Relaxed structures from a DFT study of the gas-phase addition WO2Cl2 + BCl3 → WO(BCl2O)Cl3

They can include metastable forms and fragments. Learned potentials proposed many of the starting structures.

A free molecule (1 B, 5 Cl, 2 O and 1 W atoms, singlet), relaxed in ωB97X-D3(BJ):
9
pbc="F F F"
W -0.234 -0.706 0.816
Cl 1.418 -2.1 1.503
Cl -0.585 -2.107 -0.964
Cl 0.739 0.954 2.063
O -1.541 -1.083 1.769
O -0.871 0.707 -0.337
B -0.036 1.243 -1.241
Cl 1.614 0.58 -1.285
Cl -0.504 2.512 -2.325
